Relaxed structures from a DFT study of the reaction N-H* + ZrCl4 → N-ZrCl3* + HCl (first ligand exchange) on α-cristobalite SiO2(101) with 4.9 NH2 per nm²

They can include metastable forms, forms that only their symmetry keeps from distorting, and reference structures, such as a clean host or a free molecule. Many lattices were held, and may come from another functional. Learned potentials proposed many of the starting structures, and made any amorphous part.

A slab (4 Cl, 24 H, 8 N, 56 O, 32 Si and 1 Zr atoms), relaxed in r2SCAN+rVV10 with the first 40 atoms held:
125
Lattice="12.8567 0 0 -2.0524 12.6918 0 0 0 25" pbc="T T F"
H 7.08 2.814 6
H 3.353 5.987 6
H -0.375 9.16 6
H 8.755 12.333 6
H 1.73 0.184 6.474
H 10.859 3.357 6.474
H 7.132 6.53 6.474
H 3.405 9.703 6.474
O 5.86 1.102 7.332
O 2.133 4.275 7.332
O 11.262 7.448 7.332
O 7.535 10.621 7.332
Si 6.589 2.542 7.355
Si 2.862 5.715 7.355
Si -0.866 8.888 7.355
Si 8.264 12.061 7.355
Si 2.254 0.295 7.843
O 9.267 0.518 7.774
Si 11.383 3.467 7.843
O 5.539 3.691 7.774
Si 7.656 6.64 7.843
O 1.812 6.864 7.774
Si 3.929 9.813 7.843
O 10.941 10.037 7.774
O 0 2.816 7.898
O 9.129 5.989 7.898
O 5.402 9.162 7.898
O 1.675 12.335 7.898
Si 5.232 0.017 8.345
O 2.383 1.84 8.29
Si 1.505 3.19 8.345
O 11.512 5.013 8.29
Si 10.634 6.363 8.345
O 7.785 8.186 8.29
Si 6.907 9.536 8.345
O 4.058 11.358 8.29
O 7.806 2.577 8.414
O 4.078 5.75 8.414
O 0.351 8.923 8.414
O 9.481 12.096 8.414
Si 5.379 4.896 8.847
Si 9.107 1.721 8.855
O 10.41 2.676 8.866
O 6.683 5.849 8.866
Si 1.647 8.065 8.852
O 2.953 9.018 8.868
Si 10.775 11.236 8.851
O -0.772 12.186 8.867
O 5.235 0.62 9.847
O 1.573 3.82 9.828
O 10.69 6.998 9.824
O 6.919 10.168 9.825
O 5.194 4.33 10.348
O 1.423 7.491 10.347
O 10.528 10.654 10.336
O 8.919 1.184 10.368
O 0.22 2.058 11.218
Si 4.637 0.376 11.325
Si 0.92 3.513 11.265
O 9.197 5.376 11.255
Si 10.027 6.77 11.268
O 5.459 8.573 11.329
Si 6.294 9.962 11.295
O 1.802 11.651 11.368
O -0.169 4.672 11.574
O 9.05 7.996 11.603
O 5.317 11.202 11.628
O 3.621 1.582 11.696
Si 11.095 10.805 11.845
Si 9.446 1.39 11.888
Si 5.689 4.551 11.87
Si 1.952 7.625 11.87
O -0.293 10.143 11.923
O 3.431 6.998 12.003
O 10.918 0.761 12.068
O 7.154 3.902 12.101
O 9.553 2.963 12.282
O 5.816 6.107 12.286
O -1.618 12.36 12.262
O 5.817 0.429 12.426
Si 12.476 1.065 12.362
O 2.059 3.581 12.417
Si 8.692 4.32 12.368
O 11.188 6.664 12.394
Si 4.938 7.471 12.4
O 2.048 9.166 12.354
O 7.49 9.953 12.377
Si 1.204 10.549 12.402
Si -0.346 5.803 12.719
Si 3.4 2.747 12.798
O 4.648 3.781 12.834
O 0.938 6.779 12.821
Si 8.791 9.084 12.795
Si 5.11 12.297 12.815
O 8.43 0.612 12.872
O 10.098 10.044 12.866
N -0.171 1.825 13.879
N 8.877 5.114 13.934
H 8.642 6.122 13.872
H -0.413 3.88 14.034
N 5.139 8.132 13.951
N 1.333 11.187 13.981
H 4.974 9.127 14.087
H 0.857 12.071 14.135
N -0.544 4.894 14.214
H 0.754 1.715 14.286
N 3.138 2.013 14.325
N 8.456 8.288 14.25
N 4.898 11.54 14.323
H 3.901 1.423 14.642
H 11.971 1.664 14.582
H 8.174 4.73 14.569
H 7.492 8.309 14.563
H 1.095 10.555 14.737
H 3.944 11.459 14.654
H 4.846 7.608 14.764
H 0.185 5.159 14.877
H 9.121 8.277 15.012
H 2.9 2.641 15.085
H 5.535 11.75 15.077
Cl 9.983 2.721 15.559
Cl 11.298 7.405 15.564
Zr 10.53 5.09 15.802
Cl 8.588 5.73 17.035
Cl -0.715 4.583 17.473

A slab (4 Cl, 24 H, 8 N, 56 O, 32 Si and 1 Zr atoms), relaxed in r2SCAN+rVV10 with the first 40 atoms held:
125
Lattice="12.8567 0 0 -2.0524 12.6918 0 0 0 25" pbc="T T F"
H 7.08 2.814 6
H 3.353 5.987 6
H -0.375 9.16 6
H 8.755 12.333 6
H 1.73 0.184 6.474
H 10.859 3.357 6.474
H 7.132 6.53 6.474
H 3.405 9.703 6.474
O 5.86 1.102 7.332
O 2.133 4.275 7.332
O 11.262 7.448 7.332
O 7.535 10.621 7.332
Si 6.589 2.542 7.355
Si 2.862 5.715 7.355
Si -0.866 8.888 7.355
Si 8.264 12.061 7.355
Si 2.254 0.295 7.843
O 9.267 0.518 7.774
Si 11.383 3.467 7.843
O 5.539 3.691 7.774
Si 7.656 6.64 7.843
O 1.812 6.864 7.774
Si 3.929 9.813 7.843
O 10.941 10.037 7.774
O 0 2.816 7.898
O 9.129 5.989 7.898
O 5.402 9.162 7.898
O 1.675 12.335 7.898
Si 5.232 0.017 8.345
O 2.383 1.84 8.29
Si 1.505 3.19 8.345
O 11.512 5.013 8.29
Si 10.634 6.363 8.345
O 7.785 8.186 8.29
Si 6.907 9.536 8.345
O 4.058 11.358 8.29
O 7.806 2.577 8.414
O 4.078 5.75 8.414
O 0.351 8.923 8.414
O 9.481 12.096 8.414
Si 9.105 1.719 8.85
Si 5.381 4.893 8.85
Si 10.777 11.241 8.843
O 10.409 2.675 8.866
O 6.682 5.851 8.866
Si 1.651 8.067 8.852
O 2.954 9.021 8.867
O -0.771 12.189 8.867
O 5.239 0.631 9.84
O 1.526 3.822 9.835
O 10.685 6.994 9.828
O 6.929 10.15 9.838
O 8.907 1.131 10.338
O 5.21 4.311 10.346
O 10.536 10.667 10.329
O 1.457 7.492 10.35
O 9.246 5.29 11.231
Si 9.994 6.716 11.248
Si 4.645 0.387 11.319
O 0.203 2.086 11.279
Si 0.908 3.538 11.298
O 5.478 8.532 11.327
Si 6.3 9.926 11.306
O 1.806 11.666 11.352
O 8.969 7.916 11.579
O 3.627 1.587 11.695
O -0.168 4.704 11.655
O 5.305 11.144 11.655
Si 9.458 1.325 11.849
Si -1.732 10.828 11.825
Si 5.726 4.511 11.868
Si 1.982 7.653 11.874
O -0.274 10.149 11.896
O 10.925 0.672 12.007
O 7.189 3.867 12.095
O 3.448 7.007 12.056
O 9.595 2.891 12.221
O 5.84 6.069 12.277
O 2.086 9.198 12.334
O -1.594 12.373 12.279
O 5.832 0.419 12.411
Si 12.448 1.056 12.383
O 2.079 3.603 12.417
Si 8.738 4.256 12.387
O 11.138 6.721 12.406
Si 4.98 7.435 12.415
O 7.5 9.909 12.402
Si 1.217 10.565 12.39
Si -0.357 5.887 12.742
Si 8.837 9.058 12.719
O 8.447 0.557 12.842
Si 3.407 2.75 12.801
O 4.677 3.755 12.835
O 0.928 6.85 12.818
O 10.11 10.036 12.809
Si 5.11 12.271 12.816
N 12.529 1.799 13.915
N 8.987 4.924 13.945
N 5.28 8.073 13.959
N 1.321 11.2 13.971
H 5.113 9.059 14.143
H 0.847 12.087 14.116
N 8.71 8.224 14.248
N 3.122 2.019 14.323
H 11.995 4.185 14.264
N -0.763 5.205 14.289
N 4.91 11.541 14.339
H 0.579 1.787 14.37
H 8.095 4.929 14.45
H 7.744 7.903 14.376
H 11.796 1.582 14.583
H 3.951 11.406 14.64
H 3.881 1.436 14.661
H 1.056 10.566 14.716
H 5.108 7.519 14.786
H 9.37 3.243 14.945
H 8.882 8.863 15.024
H 2.864 2.651 15.073
H -0.128 5.421 15.053
H 5.48 11.876 15.103
Zr 10.052 6.306 15.17
Cl -1.21 8.15 15.308
Cl 9.462 2.104 15.6
Cl 8.068 6.521 16.585
Cl 10.958 5.117 17.052

A slab (4 Cl, 24 H, 8 N, 56 O, 32 Si and 1 Zr atoms), relaxed in r2SCAN+rVV10 with the first 40 atoms held:
125
Lattice="12.8567 0 0 -2.0524 12.6918 0 0 0 25" pbc="T T F"
H 7.08 2.814 6
H 3.353 5.987 6
H -0.375 9.16 6
H 8.755 12.333 6
H 1.73 0.184 6.474
H 10.859 3.357 6.474
H 7.132 6.53 6.474
H 3.405 9.703 6.474
O 5.86 1.102 7.332
O 2.133 4.275 7.332
O 11.262 7.448 7.332
O 7.535 10.621 7.332
Si 6.589 2.542 7.355
Si 2.862 5.715 7.355
Si -0.866 8.888 7.355
Si 8.264 12.061 7.355
Si 2.254 0.295 7.843
O 9.267 0.518 7.774
Si 11.383 3.467 7.843
O 5.539 3.691 7.774
Si 7.656 6.64 7.843
O 1.812 6.864 7.774
Si 3.929 9.813 7.843
O 10.941 10.037 7.774
O 0 2.816 7.898
O 9.129 5.989 7.898
O 5.402 9.162 7.898
O 1.675 12.335 7.898
Si 5.232 0.017 8.345
O 2.383 1.84 8.29
Si 1.505 3.19 8.345
O 11.512 5.013 8.29
Si 10.634 6.363 8.345
O 7.785 8.186 8.29
Si 6.907 9.536 8.345
O 4.058 11.358 8.29
O 7.806 2.577 8.414
O 4.078 5.75 8.414
O 0.351 8.923 8.414
O 9.481 12.096 8.414
Si 5.378 4.893 8.848
Si 10.775 11.238 8.847
Si 9.107 1.719 8.856
O 10.409 2.677 8.866
O 6.682 5.847 8.866
Si 1.648 8.066 8.854
O 2.955 9.015 8.87
O -0.774 12.189 8.866
O 5.259 0.646 9.832
O 1.555 3.827 9.827
O 10.666 7.013 9.816
O 6.943 10.166 9.827
O 5.175 4.316 10.339
O 10.532 10.656 10.329
O 8.936 1.158 10.363
O 1.438 7.509 10.371
Si 4.655 0.388 11.304
O 0.195 2.133 11.292
Si 0.966 3.55 11.297
O 9.267 5.368 11.308
Si 10.031 6.79 11.275
O 5.533 8.541 11.331
Si 6.331 9.949 11.301
O 1.805 11.673 11.295
O 9.038 7.998 11.633
O 5.328 11.171 11.624
O 3.634 1.578 11.69
O -0.054 4.765 11.652
Si 5.736 4.507 11.845
Si -1.733 10.828 11.824
Si 9.462 1.35 11.884
Si 2.036 7.711 11.861
O -0.266 10.158 11.885
O 7.21 3.864 11.984
O 3.482 7.037 12.003
O 10.938 0.72 12.081
O -1.578 12.388 12.227
O 9.573 2.908 12.303
O 5.855 6.063 12.26
O 11.262 6.797 12.338
O 2.121 9.25 12.322
O 5.836 0.412 12.404
Si 12.484 1.074 12.389
O 2.135 3.596 12.405
Si 8.724 4.285 12.39
Si 5.016 7.439 12.403
O 7.515 9.965 12.399
Si 1.221 10.602 12.364
Si -0.297 5.944 12.706
Si 3.452 2.737 12.81
O 4.734 3.724 12.836
Si 8.829 9.109 12.813
Si 5.114 12.267 12.808
O 8.452 0.565 12.874
O 1.009 6.923 12.904
O 10.127 10.081 12.853
N -0.181 1.782 13.937
N 8.965 4.974 13.933
N 1.324 11.277 13.926
N 5.253 8.068 13.963
H 8.719 5.957 14.053
H 5.03 9.053 14.099
H 0.72 12.076 14.092
H 0.785 1.789 14.266
N 3.157 1.985 14.318
N -0.467 5.34 14.344
N 8.579 8.355 14.309
N 4.877 11.521 14.313
H -0.16 4.367 14.428
H 3.829 1.265 14.564
H 11.405 5.364 14.622
H 7.618 8.286 14.626
H 3.925 11.408 14.639
H 12.083 1.413 14.671
H 8.656 4.448 14.74
H 4.86 7.539 14.734
H 1.232 10.623 14.697
H 3.065 2.622 15.102
Cl 2.694 5.258 15.14
Cl -0.896 8.383 15.104
H 9.243 8.474 15.06
H 5.526 11.653 15.071
Zr 0.931 6.866 15.512
Cl 2.476 8.665 15.838
Cl 0.302 6.154 17.645

A slab (4 Cl, 24 H, 8 N, 56 O, 32 Si and 1 Zr atoms), relaxed in r2SCAN+rVV10 with the first 40 atoms held:
125
Lattice="12.8567 0 0 -2.0524 12.6918 0 0 0 25" pbc="T T F"
H 7.08 2.814 6
H 3.353 5.987 6
H -0.375 9.16 6
H 8.755 12.333 6
H 1.73 0.184 6.474
H 10.859 3.357 6.474
H 7.132 6.53 6.474
H 3.405 9.703 6.474
O 5.86 1.102 7.332
O 2.133 4.275 7.332
O 11.262 7.448 7.332
O 7.535 10.621 7.332
Si 6.589 2.542 7.355
Si 2.862 5.715 7.355
Si -0.866 8.888 7.355
Si 8.264 12.061 7.355
Si 2.254 0.295 7.843
O 9.267 0.518 7.774
Si 11.383 3.467 7.843
O 5.539 3.691 7.774
Si 7.656 6.64 7.843
O 1.812 6.864 7.774
Si 3.929 9.813 7.843
O 10.941 10.037 7.774
O 0 2.816 7.898
O 9.129 5.989 7.898
O 5.402 9.162 7.898
O 1.675 12.335 7.898
Si 5.232 0.017 8.345
O 2.383 1.84 8.29
Si 1.505 3.19 8.345
O 11.512 5.013 8.29
Si 10.634 6.363 8.345
O 7.785 8.186 8.29
Si 6.907 9.536 8.345
O 4.058 11.358 8.29
O 7.806 2.577 8.414
O 4.078 5.75 8.414
O 0.351 8.923 8.414
O 9.481 12.096 8.414
Si 5.379 4.896 8.847
Si 9.107 1.721 8.855
O 10.411 2.676 8.866
O 6.683 5.849 8.866
Si 1.647 8.066 8.852
O 2.953 9.018 8.868
Si 10.775 11.236 8.852
O -0.772 12.186 8.867
O 5.234 0.62 9.846
O 1.573 3.82 9.828
O 10.69 6.999 9.824
O 6.917 10.17 9.824
O 5.193 4.33 10.347
O 1.423 7.491 10.346
O 10.529 10.656 10.337
O 8.922 1.184 10.369
O 0.214 2.064 11.221
Si 4.633 0.382 11.323
Si 0.918 3.517 11.265
O 9.19 5.384 11.257
Si 10.026 6.775 11.268
O 5.452 8.58 11.329
Si 6.291 9.967 11.294
O 1.795 11.658 11.369
O -0.168 4.68 11.572
O 9.053 8.006 11.599
O 5.316 11.21 11.626
O 3.62 1.591 11.69
Si 11.092 10.81 11.847
Si 9.445 1.396 11.89
Si 5.687 4.555 11.87
Si 1.952 7.629 11.869
O -0.297 10.147 11.929
O 3.429 7 12.006
O 10.916 0.766 12.08
O 7.151 3.905 12.102
O 9.552 2.97 12.279
O 5.815 6.112 12.281
O 2.049 9.172 12.348
O -1.619 12.366 12.261
O 5.813 0.435 12.426
Si 12.475 1.071 12.367
O 2.056 3.584 12.419
Si 8.688 4.326 12.368
O 11.186 6.667 12.394
Si 4.937 7.475 12.399
O 7.486 9.957 12.376
Si 1.202 10.553 12.402
Si -0.347 5.809 12.719
Si 3.398 2.752 12.797
O 4.644 3.789 12.834
O 0.935 6.787 12.822
Si 8.789 9.09 12.794
Si 5.107 12.303 12.814
O 8.425 0.622 12.873
O 10.093 10.053 12.868
N -0.167 1.83 13.883
N 8.873 5.119 13.934
H 8.642 6.127 13.871
H -0.414 3.885 14.034
N 5.14 8.135 13.951
N 1.338 11.187 13.983
H 4.979 9.13 14.088
H 0.86 12.069 14.144
N -0.547 4.899 14.213
N 8.451 8.288 14.245
H 0.761 1.721 14.285
N 3.142 2.011 14.321
N 4.894 11.544 14.32
H 3.905 1.418 14.63
H 11.979 1.665 14.589
H 8.166 4.738 14.568
H 7.486 8.313 14.557
H 3.936 11.454 14.64
H 1.106 10.552 14.738
H 4.847 7.611 14.764
H 0.18 5.165 14.879
H 9.115 8.269 15.007
H 2.91 2.635 15.087
H 5.516 11.774 15.081
Cl 9.979 2.718 15.556
Cl 11.284 7.405 15.562
Zr 10.525 5.087 15.8
Cl 8.583 5.717 17.039
Cl -0.708 4.581 17.46

A slab (4 Cl, 24 H, 8 N, 56 O, 32 Si and 1 Zr atoms), relaxed in r2SCAN+rVV10 with the first 40 atoms held:
125
Lattice="12.8567 0 0 -2.0524 12.6918 0 0 0 25" pbc="T T F"
H 7.08 2.814 6
H 3.353 5.987 6
H -0.375 9.16 6
H 8.755 12.333 6
H 1.73 0.184 6.474
H 10.859 3.357 6.474
H 7.132 6.53 6.474
H 3.405 9.703 6.474
O 5.86 1.102 7.332
O 2.133 4.275 7.332
O 11.262 7.448 7.332
O 7.535 10.621 7.332
Si 6.589 2.542 7.355
Si 2.862 5.715 7.355
Si -0.866 8.888 7.355
Si 8.264 12.061 7.355
Si 2.254 0.295 7.843
O 9.267 0.518 7.774
Si 11.383 3.467 7.843
O 5.539 3.691 7.774
Si 7.656 6.64 7.843
O 1.812 6.864 7.774
Si 3.929 9.813 7.843
O 10.941 10.037 7.774
O 0 2.816 7.898
O 9.129 5.989 7.898
O 5.402 9.162 7.898
O 1.675 12.335 7.898
Si 5.232 0.017 8.345
O 2.383 1.84 8.29
Si 1.505 3.19 8.345
O 11.512 5.013 8.29
Si 10.634 6.363 8.345
O 7.785 8.186 8.29
Si 6.907 9.536 8.345
O 4.058 11.358 8.29
O 7.806 2.577 8.414
O 4.078 5.75 8.414
O 0.351 8.923 8.414
O 9.481 12.096 8.414
Si 5.38 4.896 8.847
Si 9.107 1.721 8.855
O 10.41 2.676 8.866
O 6.683 5.849 8.866
Si 1.647 8.065 8.852
O 2.953 9.018 8.868
Si 10.775 11.236 8.852
O -0.772 12.187 8.867
O 5.234 0.623 9.844
O 1.573 3.818 9.829
O 10.692 6.998 9.824
O 6.917 10.169 9.825
O 5.195 4.33 10.347
O 1.422 7.491 10.346
O 10.532 10.655 10.337
O 8.92 1.186 10.369
O 0.211 2.066 11.225
Si 4.633 0.384 11.321
Si 0.917 3.518 11.266
O 9.194 5.382 11.257
Si 10.028 6.775 11.268
O 5.455 8.578 11.331
Si 6.292 9.966 11.296
O 1.798 11.659 11.367
O -0.168 4.682 11.571
O 9.053 8.004 11.597
O 5.316 11.207 11.632
O 3.618 1.592 11.688
Si 11.094 10.81 11.847
Si 9.443 1.395 11.89
Si 5.688 4.554 11.87
Si 1.952 7.629 11.869
O -0.294 10.149 11.933
O 3.429 6.999 12.002
O 10.914 0.763 12.076
O 7.153 3.906 12.104
O 9.553 2.968 12.282
O 5.815 6.11 12.284
O 2.049 9.171 12.347
O -1.619 12.367 12.261
O 5.814 0.439 12.421
Si 12.471 1.069 12.368
O 2.055 3.585 12.421
Si 8.691 4.326 12.369
O 11.187 6.669 12.395
Si 4.937 7.474 12.4
O 7.487 9.954 12.378
Si 1.206 10.555 12.402
Si -0.346 5.81 12.719
Si 3.397 2.752 12.796
O 4.646 3.784 12.833
O 0.937 6.787 12.823
Si 8.791 9.087 12.794
Si 5.104 12.305 12.815
O 8.425 0.621 12.875
O 10.094 10.052 12.867
N -0.177 1.823 13.888
N 8.877 5.119 13.936
H 8.643 6.127 13.872
H -0.418 3.883 14.031
N 5.135 8.133 13.952
N 1.349 11.191 13.981
H 4.983 9.13 14.087
H 0.888 12.082 14.139
N -0.546 4.897 14.212
N 8.459 8.281 14.244
H 0.744 1.701 14.301
N 3.14 2.012 14.321
N 4.885 11.553 14.324
H 11.958 1.667 14.585
H 8.172 4.736 14.57
H 7.497 8.311 14.566
H 3.924 11.449 14.63
H 3.917 1.449 14.652
H 1.112 10.562 14.739
H 4.831 7.614 14.763
H 0.185 5.159 14.876
H 9.13 8.259 15.001
H 2.872 2.637 15.073
H 5.491 11.8 15.092
Cl 9.975 2.724 15.564
Cl 11.299 7.407 15.562
Zr 10.532 5.092 15.801
Cl 8.594 5.738 17.038
Cl -0.703 4.582 17.463

A slab (4 Cl, 24 H, 8 N, 56 O, 32 Si and 1 Zr atoms), relaxed in r2SCAN+rVV10 with the first 40 atoms held:
125
Lattice="12.8567 0 0 -2.0524 12.6918 0 0 0 25" pbc="T T F"
H 7.08 2.814 6
H 3.353 5.987 6
H -0.375 9.16 6
H 8.755 12.333 6
H 1.73 0.184 6.474
H 10.859 3.357 6.474
H 7.132 6.53 6.474
H 3.405 9.703 6.474
O 5.86 1.102 7.332
O 2.133 4.275 7.332
O 11.262 7.448 7.332
O 7.535 10.621 7.332
Si 6.589 2.542 7.355
Si 2.862 5.715 7.355
Si -0.866 8.888 7.355
Si 8.264 12.061 7.355
Si 2.254 0.294 7.843
O 9.266 0.518 7.774
Si 11.383 3.467 7.843
O 5.539 3.691 7.774
Si 7.656 6.64 7.843
O 1.812 6.864 7.774
Si 3.929 9.813 7.843
O 10.942 10.037 7.774
O 0 2.816 7.898
O 9.129 5.989 7.898
O 5.402 9.162 7.898
O 1.675 12.335 7.898
Si 5.232 0.017 8.345
O 2.383 1.84 8.29
Si 1.505 3.19 8.345
O 11.512 5.013 8.29
Si 10.634 6.363 8.345
O 7.785 8.186 8.29
Si 6.907 9.536 8.345
O 4.058 11.358 8.29
O 7.806 2.577 8.414
O 4.078 5.75 8.414
O 0.351 8.923 8.414
O 9.48 12.096 8.414
Si 5.378 4.894 8.848
Si 10.775 11.238 8.847
Si 9.106 1.719 8.856
O 10.41 2.677 8.866
O 6.682 5.848 8.867
Si 1.648 8.066 8.854
O 2.955 9.015 8.871
O -0.774 12.19 8.866
O 5.258 0.646 9.832
O 1.555 3.827 9.828
O 10.665 7.014 9.816
O 6.943 10.166 9.827
O 5.175 4.317 10.339
O 10.535 10.658 10.331
O 8.934 1.157 10.362
O 1.437 7.509 10.37
Si 4.655 0.387 11.305
O 0.195 2.132 11.291
Si 0.966 3.548 11.296
O 9.269 5.368 11.31
Si 10.032 6.79 11.275
O 5.535 8.539 11.331
Si 6.332 9.947 11.301
O 1.808 11.67 11.297
O 9.038 7.997 11.634
O 5.327 11.168 11.626
O 3.634 1.576 11.692
O -0.055 4.763 11.651
Si 5.737 4.506 11.846
Si -1.732 10.829 11.827
Si 9.462 1.348 11.883
Si 2.036 7.707 11.86
O -0.264 10.16 11.89
O 7.21 3.864 11.985
O 3.483 7.034 11.997
O 10.937 0.717 12.076
O -1.578 12.39 12.23
O 9.573 2.906 12.303
O 5.855 6.061 12.264
O 11.264 6.799 12.335
O 2.122 9.246 12.323
O 5.838 0.412 12.404
Si 12.482 1.074 12.388
O 2.134 3.593 12.405
Si 8.725 4.284 12.391
Si 5.015 7.437 12.402
O 7.515 9.964 12.4
Si 1.225 10.6 12.368
Si -0.297 5.942 12.705
Si 3.451 2.734 12.811
O 4.733 3.722 12.835
Si 8.829 9.109 12.813
Si 5.114 12.265 12.809
O 8.453 0.562 12.874
O 1.011 6.919 12.902
O 10.127 10.081 12.852
N -0.19 1.787 13.935
N 8.968 4.97 13.935
N 1.335 11.27 13.931
N 5.246 8.067 13.963
H 8.716 5.951 14.057
H 5.019 9.05 14.1
H 0.736 12.071 14.102
H 0.774 1.793 14.271
N 3.158 1.984 14.321
N -0.473 5.342 14.343
N 8.581 8.358 14.311
N 4.876 11.524 14.315
H -0.166 4.369 14.43
H 3.836 1.271 14.571
H 11.397 5.364 14.616
H 7.621 8.29 14.631
H 3.924 11.412 14.643
H 12.068 1.423 14.666
H 8.664 4.44 14.741
H 4.857 7.534 14.732
H 1.244 10.612 14.699
H 3.06 2.625 15.102
Cl 2.679 5.246 15.145
Cl -0.887 8.394 15.094
H 9.248 8.471 15.059
H 5.529 11.647 15.072
Zr 0.924 6.862 15.516
Cl 2.48 8.649 15.859
Cl 0.267 6.149 17.641

A slab (3 Cl, 23 H, 8 N, 56 O, 32 Si and 1 Zr atoms), relaxed in r2SCAN+rVV10 with the first 40 atoms held:
123
Lattice="12.8567 0 0 -2.0524 12.6918 0 0 0 25" pbc="T T F"
H 7.08 2.814 6
H 3.353 5.987 6
H -0.375 9.16 6
H 8.755 12.333 6
H 1.73 0.184 6.474
H 10.859 3.357 6.474
H 7.132 6.53 6.474
H 3.405 9.703 6.474
O 5.86 1.102 7.332
O 2.133 4.275 7.332
O 11.262 7.448 7.332
O 7.535 10.621 7.332
Si 6.589 2.542 7.355
Si 2.862 5.715 7.355
Si -0.866 8.888 7.355
Si 8.264 12.061 7.355
Si 2.254 0.295 7.843
O 9.267 0.518 7.774
Si 11.383 3.467 7.843
O 5.539 3.691 7.774
Si 7.656 6.64 7.843
O 1.812 6.864 7.774
Si 3.929 9.813 7.843
O 10.941 10.037 7.774
O 0 2.816 7.898
O 9.129 5.989 7.898
O 5.402 9.162 7.898
O 1.675 12.335 7.898
Si 5.232 0.017 8.345
O 2.383 1.84 8.29
Si 1.505 3.19 8.345
O 11.512 5.013 8.29
Si 10.634 6.363 8.345
O 7.785 8.186 8.29
Si 6.907 9.536 8.345
O 4.058 11.358 8.29
O 7.806 2.577 8.414
O 4.078 5.75 8.414
O 0.351 8.923 8.414
O 9.481 12.096 8.414
Si 5.379 4.893 8.848
Si 10.777 11.241 8.844
Si 9.104 1.717 8.852
O 10.409 2.672 8.866
O 6.681 5.85 8.865
Si 1.652 8.067 8.85
O 2.954 9.022 8.867
O -0.772 12.19 8.867
O 5.241 0.635 9.839
O 1.526 3.823 9.834
O 10.703 7.002 9.824
O 6.936 10.149 9.838
O 8.902 1.126 10.341
O 5.189 4.305 10.337
O 1.459 7.494 10.349
O 10.536 10.665 10.329
O 9.249 5.306 11.206
Si 10.004 6.727 11.242
Si 4.652 0.398 11.321
O 0.207 2.103 11.302
Si 0.915 3.555 11.302
O 5.466 8.562 11.34
Si 6.313 9.94 11.311
O 1.809 11.68 11.359
O 8.983 7.932 11.563
O 5.345 11.182 11.649
O 3.635 1.598 11.701
O -0.155 4.725 11.656
Si 9.454 1.341 11.849
Si 5.728 4.516 11.85
Si -1.731 10.827 11.825
Si 1.988 7.664 11.87
O -0.268 10.159 11.894
O 10.92 0.682 12.013
O 7.189 3.858 12.042
O 3.45 7.013 12.053
O 9.586 2.904 12.214
O 5.848 6.078 12.236
O 2.099 9.212 12.321
O -1.601 12.375 12.273
O 5.842 0.43 12.412
Si 12.446 1.06 12.385
O 2.093 3.624 12.413
Si 8.728 4.276 12.356
O 11.137 6.723 12.413
Si 4.985 7.438 12.408
O 7.513 9.912 12.406
Si 1.224 10.572 12.389
Si 8.846 9.052 12.724
Si 3.418 2.767 12.801
O 4.688 3.771 12.837
Si -0.35 5.902 12.75
O 0.926 6.879 12.819
O 10.12 10.034 12.817
Si 5.122 12.289 12.821
O 8.455 0.589 12.878
N 12.529 1.791 13.927
N 8.956 4.992 13.878
N 5.29 8.05 13.961
N 1.329 11.193 13.977
H 0.824 12.06 14.137
N 8.726 8.206 14.239
H 5.099 9.026 14.164
H 0.602 1.835 14.335
N 3.125 2.041 14.325
H 12.029 4.202 14.284
N -0.723 5.22 14.299
N 4.896 11.55 14.334
H 7.764 7.878 14.372
H 3.862 1.419 14.642
H 11.869 1.478 14.628
H 8.361 4.524 14.57
H 3.938 11.434 14.643
H 1.085 10.54 14.714
H 5.149 7.474 14.779
H 8.916 8.823 15.028
H 2.914 2.679 15.084
H -0.087 5.451 15.055
H 5.509 11.776 15.102
Zr 10.019 6.223 15.166
Cl -1.223 8.049 15.44
Cl 8.183 6.651 16.713
Cl 10.713 4.615 16.848
